Relaxed point defects in AgO (I41/a)

Each is one defect in a periodic cell, named by the atoms that it adds and removes. Nearby atoms may have rearranged, and its site needn't be the most stable one. Unless it was free, the lattice is the bulk crystal's, which may come from another functional.

One Ag vacancy (Ag31O32, charge +1, atomic moments summing to 1.9 μB), relaxed in r2SCAN:
63
Lattice="-6.8289 6.8289 0 6.8289 6.8289 0 0 6.8289 -9.225" pbc="T T T"
Ag 0.006 10.165 -9.205
Ag 3.286 13.585 -9.186
O -4.547 15.392 -8.978
O 1.626 14.894 -8.931
O -1.67 15.99 -8.857
O -1.642 9.043 -8.81
O 0.591 10.247 -7.259
O 0.588 17.147 -7.31
O -0.53 13.729 -7.217
Ag -5.122 12.126 -7.071
Ag 1.829 8.651 -6.969
Ag 1.713 12.034 -6.965
Ag 1.717 15.468 -6.969
Ag -1.713 11.963 -6.925
Ag -1.669 15.409 -6.874
O -0.394 6.877 -6.766
Ag -1.633 8.531 -6.811
Ag 5.225 11.985 -6.814
O -2.836 10.187 -6.609
O -3.89 13.797 -6.616
O 2.858 13.802 -6.6
O 4.021 10.239 -6.518
O -5.054 9.149 -5.01
O 1.74 9.059 -4.956
O -1.713 14.793 -4.914
O -1.787 8.071 -4.808
Ag -3.403 10.275 -4.659
Ag 0.019 13.583 -4.698
Ag 0.001 10.244 -4.616
Ag 3.404 10.213 -4.575
Ag -3.413 13.657 -4.617
Ag 3.415 13.658 -4.616
Ag 0.001 17.072 -4.615
Ag -0.018 6.904 -4.534
O 1.788 12.416 -4.424
O 1.715 5.694 -4.321
O -1.738 11.428 -4.279
O 5.056 11.338 -4.224
O -4.019 10.248 -2.715
O -2.856 6.686 -2.633
O 3.891 6.691 -2.618
O 2.838 10.3 -2.624
O 0.397 13.611 -2.463
Ag 1.671 5.079 -2.36
Ag -5.223 8.503 -2.417
Ag 1.637 11.957 -2.421
Ag -1.717 5.019 -2.265
Ag -1.713 8.455 -2.267
Ag 1.718 8.524 -2.309
Ag -1.827 11.837 -2.268
Ag 5.121 8.362 -2.162
O 0.532 6.759 -2.019
O -0.589 10.242 -1.974
O -0.587 3.341 -1.922
O 1.671 4.499 -0.377
O 1.644 11.445 -0.422
O 4.548 5.094 -0.258
O -1.624 5.592 -0.303
Ag 0.001 6.83 -0.005
Ag -3.283 6.902 -0.048
Ag -3.415 10.243 -0.003
Ag 3.414 10.243 -0.002
Ag -0.002 10.319 -0.027

One Ag vacancy (Ag31O32, charge +3), loosely relaxed in r2SCAN:
63
Lattice="-6.8289 6.8289 0 6.8289 6.8289 0 0 6.8289 -9.225" pbc="T T T"
Ag 3.401 10.288 -9.191
Ag 6.781 13.648 -9.166
O -1.655 9.054 -8.943
O 1.665 14.821 -8.885
O -1.695 15.951 -8.931
O -5.213 14.752 -8.808
O -0.575 13.762 -7.342
O -0.682 6.961 -7.223
O 0.538 10.145 -7.244
O 0.478 17.011 -7.245
Ag -1.782 12.035 -7.059
Ag -1.739 15.396 -6.962
Ag 1.673 8.481 -6.858
Ag -1.824 8.648 -6.949
Ag -5.222 11.934 -6.872
Ag 1.634 11.929 -6.876
Ag 5.05 12.027 -6.874
Ag 1.645 15.367 -6.908
O -2.998 10.335 -6.756
O 3.931 10.219 -6.601
O -4.013 13.643 -6.557
O 2.756 13.709 -6.536
O -1.772 14.834 -4.996
O -2.205 8.468 -4.917
O -5.13 9.114 -4.935
O 1.782 9.085 -4.92
Ag -3.498 6.917 -4.584
Ag -3.421 10.247 -4.613
Ag 0.037 10.229 -4.62
Ag 3.412 10.243 -4.614
Ag 6.788 10.256 -4.608
Ag -3.337 13.566 -4.642
Ag -0.003 13.657 -4.614
O -1.705 11.368 -4.293
O 5.043 11.4 -4.308
O -4.637 12.022 -4.31
O 1.765 12.479 -4.232
O -2.822 6.839 -2.669
O 4.068 6.774 -2.691
O 2.893 10.266 -2.627
O -3.838 10.15 -2.469
Ag -1.678 5.173 -2.369
Ag -1.613 8.549 -2.355
Ag 1.777 8.458 -2.354
Ag 5.189 8.554 -2.352
Ag 1.818 5.008 -2.28
Ag -1.651 11.944 -2.319
Ag 1.733 11.917 -2.266
Ag -5.053 8.449 -2.169
O -0.542 3.509 -1.985
O 0.676 6.696 -2.002
O -0.483 10.301 -1.983
O 0.569 13.551 -1.885
O -1.62 5.729 -0.419
O 1.65 4.601 -0.285
O 5.159 5.662 -0.342
O 1.689 11.361 -0.297
Ag 0.041 6.837 -0.06
Ag -0.002 3.413 -0.001
Ag -3.417 6.825 -0.002
Ag 3.411 6.825 0
Ag -0.003 10.241 -0.001
Ag 3.422 10.194 -0.038

One Ag vacancy (Ag31O32, charge -1), relaxed in r2SCAN:
63
Lattice="-6.8289 6.8289 0 6.8289 6.8289 0 0 6.8289 -9.225" pbc="T T T"
Ag -3.406 10.228 -9.194
Ag 6.82 13.651 -9.211
O -1.638 9.071 -8.871
O 1.643 14.807 -8.876
O -1.678 15.934 -8.892
O -5.194 14.786 -8.847
O -0.576 6.871 -7.263
O 0.557 10.177 -7.262
O -0.578 13.721 -7.292
O 0.518 17.01 -7.253
Ag -1.704 8.531 -6.889
Ag 1.685 8.511 -6.889
Ag 1.69 11.946 -6.897
Ag -1.728 11.957 -6.939
Ag 5.094 11.971 -6.893
Ag -1.728 15.371 -6.931
Ag 1.684 15.37 -6.914
Ag -5.224 11.958 -6.797
O -2.86 10.187 -6.581
O 3.955 10.195 -6.569
O -4 13.693 -6.555
O 2.833 13.721 -6.574
O -5.088 9.115 -4.958
O -1.772 14.806 -4.97
O -1.852 8.074 -4.934
O 1.778 9.099 -4.95
Ag 0.015 3.485 -4.61
Ag -3.411 6.848 -4.622
Ag -3.417 10.243 -4.613
Ag -0.02 10.17 -4.617
Ag 3.411 10.242 -4.614
Ag -3.424 13.635 -4.606
Ag -0.003 13.657 -4.613
O 1.845 5.582 -4.294
O -1.745 11.369 -4.269
O 5.045 11.384 -4.278
O 1.766 12.506 -4.258
O -2.834 6.791 -2.673
O 3.991 6.763 -2.653
O 2.866 10.288 -2.658
O -3.974 10.296 -2.645
Ag -1.609 8.525 -2.432
Ag -1.691 5.143 -2.34
Ag 1.7 5.124 -2.339
Ag -5.106 8.527 -2.288
Ag 1.728 8.512 -2.333
Ag 5.132 8.538 -2.33
Ag -1.692 11.942 -2.314
Ag 1.722 11.941 -2.298
O -0.563 3.478 -1.965
O 0.57 6.783 -1.963
O -0.524 10.303 -1.973
O 0.572 13.591 -1.934
O 1.632 4.585 -0.356
O -1.641 5.698 -0.382
O 5.18 5.676 -0.352
O 1.672 11.38 -0.336
Ag -0.002 3.413 -0.001
Ag 3.399 3.427 -0.033
Ag -3.416 6.829 -0.001
Ag 0.002 6.834 -0.016
Ag 3.412 6.828 -0.002
Ag -0.002 10.242 -0.001

One O vacancy (Ag32O31, charge -2), relaxed in r2SCAN:
63
Lattice="-6.8289 6.8289 0 6.8289 6.8289 0 0 6.8289 -9.225" pbc="T T T"
Ag -3.376 10.26 -9.216
Ag -0.051 13.658 -9.222
Ag -3.497 16.953 -9.213
Ag -6.634 13.721 -9.081
O -1.646 9.044 -8.886
O 1.645 14.761 -8.887
O -1.665 15.923 -8.884
O 0.561 10.138 -7.333
O -0.559 13.739 -7.259
O 0.534 16.984 -7.272
O -0.503 6.896 -7.116
Ag 1.785 8.413 -7.127
Ag -1.692 11.95 -6.957
Ag -1.692 8.539 -6.895
Ag -5.137 11.898 -6.932
Ag 1.712 11.887 -6.916
Ag 5.124 11.98 -6.933
Ag 1.708 15.336 -6.924
Ag -1.705 15.395 -6.909
O -3.845 13.554 -6.694
O -2.863 10.19 -6.603
O 3.972 10.227 -6.553
O 2.873 13.668 -6.582
O -5.085 9.105 -4.964
O -1.745 14.811 -4.956
O -1.79 8.023 -4.924
O 1.797 9.092 -4.95
Ag -3.402 13.644 -4.661
Ag -0.016 3.435 -4.607
Ag -3.431 6.839 -4.605
Ag 0.019 6.888 -4.625
Ag 0.042 10.221 -4.629
Ag 3.409 10.242 -4.586
Ag -3.411 10.262 -4.642
Ag 0.009 13.674 -4.584
O 1.748 5.69 -4.285
O -1.723 11.395 -4.3
O 1.758 12.497 -4.261
O 5.057 11.429 -4.243
O 3.929 6.78 -2.665
O -3.94 10.344 -2.671
O -2.888 6.832 -2.626
O 2.859 10.274 -2.628
Ag 1.66 8.511 -2.352
Ag 1.695 5.133 -2.318
Ag -1.755 5.16 -2.276
Ag 5.115 8.51 -2.266
Ag -1.693 8.58 -2.325
Ag -1.704 11.975 -2.324
Ag 1.745 11.958 -2.294
Ag -4.996 8.571 -2.214
O -0.597 3.484 -1.975
O 0.495 6.761 -1.962
O -0.52 10.339 -1.988
O 0.733 13.666 -1.87
O 1.629 4.557 -0.356
O 5.148 5.673 -0.376
O -1.759 5.736 -0.31
O 1.698 11.413 -0.333
Ag -0.015 3.391 -0.028
Ag 3.399 6.769 -0.008
Ag -3.632 7.079 -0.007
Ag -0.007 10.272 -0.012

One O vacancy (Ag32O31, charge -1, atomic moments summing to 1 μB), relaxed in r2SCAN:
63
Lattice="-6.8289 6.8289 0 6.8289 6.8289 0 0 6.8289 -9.225" pbc="T T T"
Ag -0.045 13.652 -9.223
Ag -3.476 16.97 -9.216
Ag -6.622 13.724 -9.074
O -1.646 9.049 -8.882
O 1.649 14.75 -8.886
O -1.654 15.918 -8.881
O 0.574 10.133 -7.337
O -0.562 13.73 -7.263
O 0.541 16.985 -7.269
O -0.51 6.902 -7.124
Ag 1.769 8.419 -7.1
Ag -1.708 11.954 -6.96
Ag -1.697 8.542 -6.896
Ag -5.135 11.905 -6.934
Ag 1.713 11.89 -6.923
Ag 5.121 11.975 -6.93
Ag 1.704 15.335 -6.928
Ag -1.7 15.387 -6.911
O -3.858 13.574 -6.695
O -2.868 10.191 -6.603
O 3.969 10.21 -6.561
O 2.856 13.674 -6.569
O -5.072 9.116 -4.974
O -1.747 14.807 -4.962
O -1.793 8.019 -4.929
O 1.785 9.079 -4.944
Ag -3.407 13.648 -4.661
Ag -0.011 3.436 -4.605
Ag -3.428 6.838 -4.601
Ag 0.005 6.88 -4.618
Ag 0.034 10.229 -4.637
Ag 3.402 10.237 -4.598
Ag -3.407 10.265 -4.641
Ag 0.008 13.672 -4.588
O 1.743 5.695 -4.289
O -1.731 11.393 -4.289
O 1.76 12.51 -4.251
O 5.046 11.415 -4.244
O 3.941 6.781 -2.667
O -3.935 10.344 -2.675
O -2.878 6.829 -2.629
O 2.84 10.28 -2.642
Ag 1.655 8.514 -2.352
Ag 1.696 5.13 -2.325
Ag -1.757 5.155 -2.28
Ag 5.112 8.515 -2.273
Ag -1.686 8.578 -2.329
Ag -1.702 11.979 -2.314
Ag 1.744 11.965 -2.288
Ag -4.988 8.576 -2.209
O -0.605 3.485 -1.974
O 0.505 6.753 -1.961
O -0.533 10.342 -1.965
O 0.741 13.675 -1.857
O 1.637 4.541 -0.37
O 5.17 5.689 -0.37
O -1.752 5.741 -0.32
O 1.688 11.402 -0.333
Ag -3.382 3.42 -0.002
Ag -0.013 3.389 -0.031
Ag 3.41 6.77 -0.005
Ag -3.62 7.079 -0.004
Ag -0.001 10.264 -0.003

One interstitial Ag atom (Ag33O32, charge +3, atomic moments summing to 1.9 μB), loosely relaxed in r2SCAN:
65
Lattice="-6.8289 6.8289 0 6.8289 6.8289 0 0 6.8289 -9.225" pbc="T T T"
Ag -3.525 13.733 -9.222
Ag -0.078 13.657 -9.2
Ag -0.022 17.053 -9.214
O -1.71 15.932 -8.955
O 1.609 14.756 -8.891
O -5.267 14.874 -8.893
Ag 3.178 16.832 -8.854
O -1.7 9.041 -8.837
O -0.603 6.826 -7.259
O 0.467 10.245 -7.228
O -0.55 13.75 -7.249
O 0.524 16.951 -7.249
Ag 4.99 11.941 -7.03
Ag -1.763 15.369 -7
Ag -1.719 8.511 -6.875
Ag 1.681 8.597 -6.936
Ag -5.169 11.942 -6.945
Ag -1.676 11.947 -6.91
Ag 1.67 11.946 -6.893
Ag 1.684 15.282 -6.915
O 3.807 10.169 -6.747
O 2.901 13.645 -6.589
O -4.007 13.724 -6.64
O -2.819 10.192 -6.545
O -1.745 14.766 -5.054
O -5.062 9.097 -4.991
Ag 0.24 7.124 -4.949
O -1.79 8.024 -4.901
O 1.786 9.06 -4.927
Ag 0.025 17.102 -4.791
Ag 3.503 10.149 -4.722
O 5.083 11.417 -4.694
Ag -3.388 13.627 -4.688
Ag -0.027 13.558 -4.749
Ag -3.538 6.921 -4.561
Ag -3.412 10.236 -4.614
Ag 0.065 10.26 -4.562
O 1.777 5.701 -4.31
O -1.737 11.361 -4.261
O 1.718 12.483 -4.279
Ag -1.003 5.742 -3.158
O 3.974 6.757 -2.698
O 3.629 9.665 -2.7
O -3.998 10.288 -2.633
O -3.602 7.428 -2.53
Ag 5.269 8.351 -2.414
Ag 1.714 5.161 -2.305
Ag 1.809 8.477 -2.281
Ag -5.258 8.657 -2.343
Ag -1.908 8.706 -2.255
Ag -1.703 11.925 -2.305
Ag 1.624 11.972 -2.261
O -0.133 3.001 -2.073
O 0.178 13.958 -2.055
O -0.487 10.302 -1.981
O 0.433 6.767 -1.947
Ag -2.547 4.471 -1.575
O 1.62 4.593 -0.331
O 5.137 5.678 -0.332
O -1.792 5.746 -0.167
O 1.619 11.375 -0.243
Ag -0.008 3.36 -0.009
Ag 3.383 3.47 -0.002
Ag 3.353 6.776 -0.007
Ag 6.74 6.898 -0.007

One interstitial Ag atom (Ag33O32, charge -1), loosely relaxed in r2SCAN:
65
Lattice="-6.8289 6.8289 0 6.8289 6.8289 0 0 6.8289 -9.225" pbc="T T T"
Ag 3.473 10.326 -9.213
Ag 0.066 13.689 -9.193
Ag 3.453 16.918 -9.115
Ag 0.046 17.058 -9.12
Ag -3.189 13.825 -8.991
O -1.567 9.006 -8.926
O -5.092 14.827 -8.878
O 1.712 14.85 -8.897
O -1.651 15.925 -8.885
O -0.455 6.844 -7.286
O 0.557 10.251 -7.289
O -0.534 13.737 -7.239
O 0.488 16.942 -7.142
Ag -1.697 11.936 -6.979
Ag 1.787 11.976 -7.012
Ag -1.638 8.493 -6.938
Ag 1.704 8.565 -6.926
Ag -5.158 11.948 -6.906
Ag 5.157 11.957 -6.934
Ag 1.752 15.341 -6.939
Ag -1.732 15.389 -6.911
O 3.057 13.735 -6.738
O -2.831 10.158 -6.595
O 3.913 10.217 -6.646
O -4 13.72 -6.574
O -5.088 9.056 -4.982
O 1.727 9.1 -4.976
O -1.73 8.012 -4.923
Ag -0.187 10.1 -4.881
O -1.841 14.837 -4.939
Ag 3.423 10.241 -4.664
O 1.714 12.585 -4.708
Ag -0.061 13.73 -4.706
Ag 3.354 13.76 -4.713
Ag -0.007 17.061 -4.673
Ag -0.016 6.826 -4.568
Ag 3.359 6.813 -4.617
Ag -3.455 10.218 -4.646
O 5.085 11.392 -4.415
O 1.72 5.613 -4.312
O -1.837 11.364 -4.276
Ag 0.859 11.617 -3.002
O -3.482 7.326 -2.672
O 3.067 10.135 -2.686
O -3.982 10.227 -2.658
O 3.855 6.73 -2.637
Ag -1.315 5.19 -2.454
Ag 1.721 5.105 -2.308
Ag -5.172 8.534 -2.346
Ag 1.841 8.48 -2.309
Ag 5.061 8.525 -2.31
Ag -1.758 8.583 -2.267
Ag -1.801 11.915 -2.278
O 0.014 2.947 -2.09
O 0.538 13.712 -2.012
O 0.598 6.803 -1.941
O -0.503 10.312 -1.869
Ag -3.825 5.328 -1.685
O -1.528 5.716 -0.362
O 1.698 4.606 -0.316
O 5.218 5.695 -0.33
Ag 0.105 3.326 -0.06
Ag -6.744 6.831 -0.041
Ag 3.464 6.849 -0.019
O 1.737 11.321 -0.049

One interstitial O atom (Ag32O33, charge +2, atomic moments summing to 1.9 μB), loosely relaxed in r2SCAN:
65
Lattice="-6.8289 6.8289 0 6.8289 6.8289 0 0 6.8289 -9.225" pbc="T T T"
Ag -3.426 10.247 -9.206
Ag -0.03 10.29 -9.165
Ag 3.492 10.434 -9.174
Ag 0.075 13.648 -9.202
Ag 0 17.07 -9.216
O -1.674 9.082 -8.868
O 1.654 14.889 -8.871
O -1.67 15.95 -8.858
O 1.253 8.163 -8.743
O -0.659 6.82 -7.283
O -0.538 13.709 -7.251
O 0.555 17.047 -7.252
O 0.485 10.28 -7.14
Ag -5.122 11.982 -6.954
Ag -1.74 8.508 -6.916
Ag -1.702 11.944 -6.904
Ag 5.054 11.908 -6.851
Ag 1.684 11.998 -6.861
Ag -1.712 15.353 -6.904
Ag 1.699 15.392 -6.901
Ag 1.612 8.585 -6.771
O -2.852 10.182 -6.568
O -4.033 13.754 -6.581
O 3.925 10.135 -6.529
O 2.842 13.743 -6.549
O -1.746 7.958 -4.954
O -1.767 14.768 -4.957
O -5.072 9.096 -4.939
O 1.768 9.07 -4.807
Ag -3.395 6.812 -4.591
Ag -0.001 6.789 -4.643
Ag -3.42 10.241 -4.624
Ag 3.422 10.225 -4.554
Ag -3.429 13.633 -4.631
Ag -0.011 13.609 -4.632
Ag -0.009 17.071 -4.65
Ag -0.011 10.212 -4.538
O 1.75 5.652 -4.282
O -1.765 11.385 -4.292
O 5.072 11.376 -4.28
O 1.768 12.501 -4.255
O 3.947 6.739 -2.674
O -4.046 10.257 -2.694
O -2.772 6.71 -2.64
O 2.911 10.329 -2.591
Ag -5.301 8.511 -2.513
Ag -1.619 8.484 -2.355
Ag -1.626 5.047 -2.317
Ag 1.707 5.113 -2.31
Ag 1.775 8.549 -2.269
Ag 5.109 8.49 -2.29
Ag -1.761 11.896 -2.332
Ag 1.694 11.949 -2.293
O -0.562 10.281 -1.962
O 0.44 13.54 -2.014
O -0.512 3.387 -1.948
O 0.619 6.796 -1.939
O 1.656 4.607 -0.323
O -1.471 5.526 -0.33
O 4.999 5.514 -0.349
O -4.42 8.379 -0.327
O 1.645 11.405 -0.329
Ag -3.05 6.85 -0.106
Ag 6.65 6.731 -0.045
Ag 3.357 6.837 -0.005

One interstitial O atom (Ag32O33, charge +4), relaxed in r2SCAN:
65
Lattice="-6.8289 6.8289 0 6.8289 6.8289 0 0 6.8289 -9.225" pbc="T T T"
Ag -0.116 13.628 -9.195
Ag 0.143 17.135 -9.189
Ag 3.44 10.453 -9.07
Ag 3.383 13.519 -9.129
O -1.66 9.015 -8.872
O 1.609 14.656 -8.888
O -5.172 14.859 -8.88
O -1.608 16.138 -8.878
O -0.511 6.876 -7.271
O 0.485 10.179 -7.266
O -0.712 13.785 -7.272
O 0.722 16.974 -7.259
Ag -1.844 11.982 -7.052
Ag -4.957 11.899 -7.036
Ag 1.754 15.236 -6.959
Ag -1.742 15.508 -6.956
Ag -1.658 8.533 -6.906
Ag 1.657 8.524 -6.912
Ag 1.71 11.817 -6.841
Ag 5.082 12.08 -6.845
O -2.851 10.16 -6.588
O -3.944 13.721 -6.647
O 4.034 10.336 -6.409
O 2.757 13.552 -6.401
O -4.942 8.891 -4.975
O -1.857 14.989 -4.984
O -1.378 8.309 -4.867
O 1.346 8.685 -4.859
Ag -6.58 10.41 -4.785
Ag -0.242 13.424 -4.825
Ag 0.195 6.977 -4.686
Ag -0.221 10.025 -4.66
Ag -3.399 13.669 -4.661
O -0.982 5.369 -4.574
Ag -3.421 10.214 -4.628
O 0.971 11.624 -4.555
O 1.76 5.69 -4.301
Ag 3.88 10.05 -4.342
O -1.759 11.358 -4.277
Ag 2.905 13.832 -4.329
O 3.417 11.956 -3.466
Ag -1.521 5.584 -2.57
O 4 6.765 -2.648
O -4.007 10.302 -2.636
Ag 1.549 11.453 -2.58
Ag 1.677 5.132 -2.287
O -3.712 7.57 -2.339
Ag 5.303 8.325 -2.26
O 3.695 9.505 -2.347
Ag -1.669 11.944 -2.285
Ag 1.911 8.275 -2.153
Ag -5.312 8.754 -2.247
Ag -1.884 8.764 -2.082
O 0.186 14.008 -2.068
O -0.206 3.07 -2.049
O 0.374 6.677 -1.952
O -0.325 10.439 -1.945
O -1.786 5.776 -0.497
O 1.83 11.336 -0.515
O 1.603 4.579 -0.316
O 5.202 5.682 -0.323
Ag -3.276 3.449 -0.053
Ag -3.529 6.821 -0.079
Ag -0.001 0.054 -0.017
Ag -0.016 3.363 -0.005

One interstitial O atom (Ag32O33, charge +1, atomic moments summing to 0.9 μB), loosely relaxed in r2SCAN:
65
Lattice="-6.8289 6.8289 0 6.8289 6.8289 0 0 6.8289 -9.225" pbc="T T T"
Ag -3.433 10.271 -9.196
Ag -0.032 10.276 -9.177
Ag 3.499 10.435 -9.17
Ag 0.073 13.651 -9.206
Ag 0.002 17.073 -9.22
O -1.687 9.087 -8.868
O 1.659 14.883 -8.867
O -1.647 15.928 -8.86
O 1.25 8.138 -8.758
O -0.642 6.833 -7.271
O -0.53 13.708 -7.251
O 0.56 17.038 -7.251
O 0.484 10.273 -7.15
Ag -1.743 8.513 -6.913
Ag -1.682 11.938 -6.895
Ag 5.07 11.915 -6.859
Ag -5.122 11.978 -6.95
Ag 1.7 11.982 -6.873
Ag -1.708 15.351 -6.906
Ag 1.705 15.383 -6.893
Ag 1.615 8.582 -6.787
O -2.86 10.187 -6.568
O 2.852 13.732 -6.553
O -4.022 13.753 -6.599
O 3.935 10.141 -6.536
O -1.773 14.774 -4.957
O -1.757 7.978 -4.946
O -5.077 9.093 -4.923
O 1.782 9.072 -4.823
Ag -0.01 17.086 -4.656
Ag -3.396 6.815 -4.592
Ag -0.007 6.82 -4.617
Ag -3.418 10.244 -4.622
Ag 3.428 10.231 -4.563
Ag -3.432 13.633 -4.641
Ag -0.017 13.616 -4.629
Ag 0.001 10.209 -4.533
O 1.742 5.665 -4.28
O -1.76 11.383 -4.297
O 5.07 11.389 -4.279
O 1.766 12.505 -4.26
O 3.944 6.733 -2.68
O -4.031 10.268 -2.686
O -2.793 6.713 -2.634
O 2.911 10.342 -2.598
Ag -5.268 8.519 -2.51
Ag -1.63 5.056 -2.314
Ag 1.697 5.118 -2.307
Ag -1.65 8.481 -2.323
Ag 5.098 8.49 -2.29
Ag 1.782 8.556 -2.265
Ag -1.758 11.895 -2.335
Ag 1.688 11.959 -2.3
O -0.515 3.387 -1.962
O -0.567 10.271 -1.965
O 0.442 13.554 -2.022
O 0.611 6.804 -1.943
O 5.013 5.523 -0.355
O 1.641 4.591 -0.333
O -1.468 5.524 -0.327
O -4.452 8.314 -0.348
O 1.637 11.429 -0.331
Ag 6.653 6.728 -0.046
Ag -3.087 6.79 -0.034
Ag 3.361 6.831 -0.005

One interstitial O atom (Ag32O33, charge +5, atomic moments summing to 0.9 μB), relaxed in r2SCAN:
65
Lattice="-6.8289 6.8289 0 6.8289 6.8289 0 0 6.8289 -9.225" pbc="T T T"
Ag -0.136 13.617 -9.189
Ag 0.16 17.137 -9.191
Ag 3.453 10.453 -9.077
Ag 3.382 13.515 -9.128
O -1.654 9.019 -8.874
O 1.595 14.635 -8.888
O -5.182 14.869 -8.884
O -1.595 16.149 -8.885
O -0.504 6.885 -7.266
O 0.483 10.166 -7.26
O -0.725 13.796 -7.266
O 0.74 16.959 -7.266
Ag -4.96 11.896 -7.031
Ag -1.841 11.987 -7.041
Ag 1.757 15.218 -6.962
Ag -1.748 15.522 -6.958
Ag -1.658 8.538 -6.904
Ag 1.66 8.518 -6.913
Ag 1.682 11.808 -6.816
Ag 5.097 12.094 -6.823
O -2.852 10.165 -6.594
O -3.95 13.718 -6.641
O 4.037 10.36 -6.408
O 2.765 13.529 -6.413
O -4.928 8.873 -4.98
O -1.881 15.01 -4.986
O -1.364 8.317 -4.864
O 1.355 8.694 -4.862
Ag -6.565 10.415 -4.789
Ag -0.264 13.437 -4.818
Ag 0.205 6.986 -4.68
Ag -0.215 10.031 -4.656
Ag -3.405 13.674 -4.658
O -0.972 5.378 -4.555
Ag -3.418 10.209 -4.632
O 0.965 11.639 -4.54
O 1.763 5.692 -4.293
Ag 3.89 10.06 -4.346
O -1.762 11.358 -4.279
Ag 2.903 13.825 -4.341
O 3.421 11.957 -3.468
Ag -1.535 5.605 -2.568
O 3.998 6.763 -2.649
O -4.003 10.295 -2.639
Ag 1.556 11.461 -2.572
O -3.713 7.568 -2.358
O 3.684 9.492 -2.361
Ag 1.673 5.12 -2.284
Ag 5.302 8.322 -2.259
Ag -5.314 8.752 -2.252
Ag -1.662 11.948 -2.287
Ag 1.905 8.243 -2.152
Ag -1.883 8.781 -2.088
O 0.185 14.01 -2.066
O -0.205 3.064 -2.049
O 0.348 6.644 -1.947
O -0.306 10.453 -1.946
O -1.82 5.772 -0.494
O 1.851 11.347 -0.505
O 1.611 4.568 -0.31
O 5.202 5.68 -0.324
Ag -3.272 3.419 -0.085
Ag -3.546 6.844 -0.105
Ag -0.006 0.051 -0.014
Ag -0.004 3.353 -0.005

Ag in place of one O atom (Ag33O31, charge +1), loosely relaxed in r2SCAN:
64
Lattice="-6.8289 6.8289 0 6.8289 6.8289 0 0 6.8289 -9.225" pbc="T T T"
Ag 3.498 10.475 -9.19
Ag 3.423 16.937 -9.219
Ag 0.082 6.859 -8.953
O 1.691 14.827 -8.915
O -1.697 15.962 -8.891
O -1.606 9.022 -8.843
Ag -3.089 12.96 -8.364
O 0.602 10.199 -7.369
O -0.449 13.774 -7.281
O 0.466 16.937 -7.299
Ag 1.673 8.485 -7.09
O -0.635 6.866 -7.024
Ag 1.777 11.944 -6.946
Ag 4.988 11.95 -6.886
Ag -1.711 15.364 -6.932
Ag 1.697 15.37 -6.941
Ag -1.726 8.565 -6.838
Ag -5.384 11.901 -6.835
Ag -1.266 11.866 -6.67
O 3.894 10.132 -6.567
O -2.753 10.285 -6.563
O -4.127 13.603 -6.636
O 2.839 13.74 -6.494
O -5.115 9.306 -5.054
O 1.752 9.008 -4.955
O -1.782 14.744 -4.998
O -1.857 8.071 -4.863
Ag 6.726 10.47 -4.783
Ag 3.362 6.82 -4.654
Ag 3.331 10.222 -4.615
Ag -3.401 10.325 -4.643
Ag -0.064 13.578 -4.615
Ag -3.479 6.885 -4.53
Ag -0.069 6.937 -4.534
Ag 0.036 10.137 -4.485
O 1.683 5.724 -4.294
O 4.913 11.461 -4.279
O -1.709 11.372 -4.24
O 1.716 12.558 -4.166
Ag -5.667 8.606 -2.958
O 3.944 6.778 -2.69
O -4.053 10.299 -2.734
O 2.799 10.297 -2.659
O -2.901 6.821 -2.571
Ag 1.683 5.123 -2.357
Ag -1.76 5.136 -2.316
Ag 1.686 8.535 -2.325
Ag 5.066 8.532 -2.317
Ag -1.711 11.983 -2.298
Ag -1.764 8.58 -2.25
Ag 1.74 11.975 -2.213
O -0.614 3.459 -2.017
O 0.558 6.778 -1.995
O -0.575 10.335 -1.961
O 0.826 13.703 -1.664
Ag -4.29 8.037 -0.634
O 1.638 4.562 -0.412
O -1.525 5.611 -0.379
O 5.123 5.66 -0.343
O 1.691 11.314 -0.302
Ag 0.001 3.384 -0.065
Ag 0.054 6.837 -0.028
Ag 3.428 6.847 -0.02
Ag -0.022 10.242 -0.017

Ag in place of one O atom (Ag33O31, charge -1), loosely relaxed in r2SCAN:
64
Lattice="-6.8289 6.8289 0 6.8289 6.8289 0 0 6.8289 -9.225" pbc="T T T"
Ag 3.442 10.451 -9.208
Ag 0.099 6.868 -8.971
O -1.606 9.025 -8.864
O 1.683 14.845 -8.922
O -1.724 15.977 -8.917
Ag -3.06 12.867 -8.282
O 0.592 10.248 -7.401
O -0.472 13.804 -7.295
O 0.431 16.947 -7.306
Ag 1.712 8.499 -7.169
O -0.62 6.887 -7.02
Ag 1.804 11.962 -6.974
Ag 1.689 15.39 -6.951
Ag -1.721 8.583 -6.855
Ag 4.993 11.986 -6.907
Ag -1.731 15.39 -6.948
Ag -5.419 11.916 -6.824
O 3.899 10.187 -6.57
O -2.772 10.302 -6.594
Ag -1.149 11.85 -6.595
O -4.117 13.583 -6.612
O 2.862 13.764 -6.525
O -5.132 9.296 -5.055
O 1.776 9.034 -4.972
O -1.782 14.764 -5.006
O -1.867 8.103 -4.875
Ag 6.716 10.454 -4.771
Ag -3.417 10.337 -4.676
Ag -3.451 13.642 -4.652
Ag -0.055 6.966 -4.552
Ag 3.341 10.242 -4.616
Ag -0.048 13.643 -4.599
Ag -3.491 6.914 -4.546
Ag 0.042 10.114 -4.492
O 1.684 5.721 -4.303
O -1.706 11.365 -4.263
O 4.925 11.499 -4.296
O 1.711 12.561 -4.2
Ag -5.611 8.643 -2.869
O -4.051 10.32 -2.757
O 3.912 6.764 -2.673
O 2.822 10.293 -2.66
O -2.917 6.852 -2.576
Ag 1.669 5.135 -2.371
Ag 1.681 8.529 -2.357
Ag -1.765 5.155 -2.322
Ag 5.052 8.517 -2.304
Ag -1.758 8.603 -2.271
Ag -1.72 11.976 -2.314
Ag 1.74 11.97 -2.244
O -0.624 3.457 -2.041
O 0.535 6.785 -2
O -0.543 10.345 -1.992
O 0.81 13.685 -1.702
Ag -4.207 7.91 -0.614
O 1.605 4.594 -0.429
O -1.53 5.603 -0.366
O 5.104 5.661 -0.367
O 1.698 11.328 -0.322
Ag -0.011 3.4 -0.087
Ag 3.403 6.825 -0.024
Ag 0.039 6.852 -0.029
Ag 3.421 10.11 -0.01
Ag -0.032 10.26 -0.036
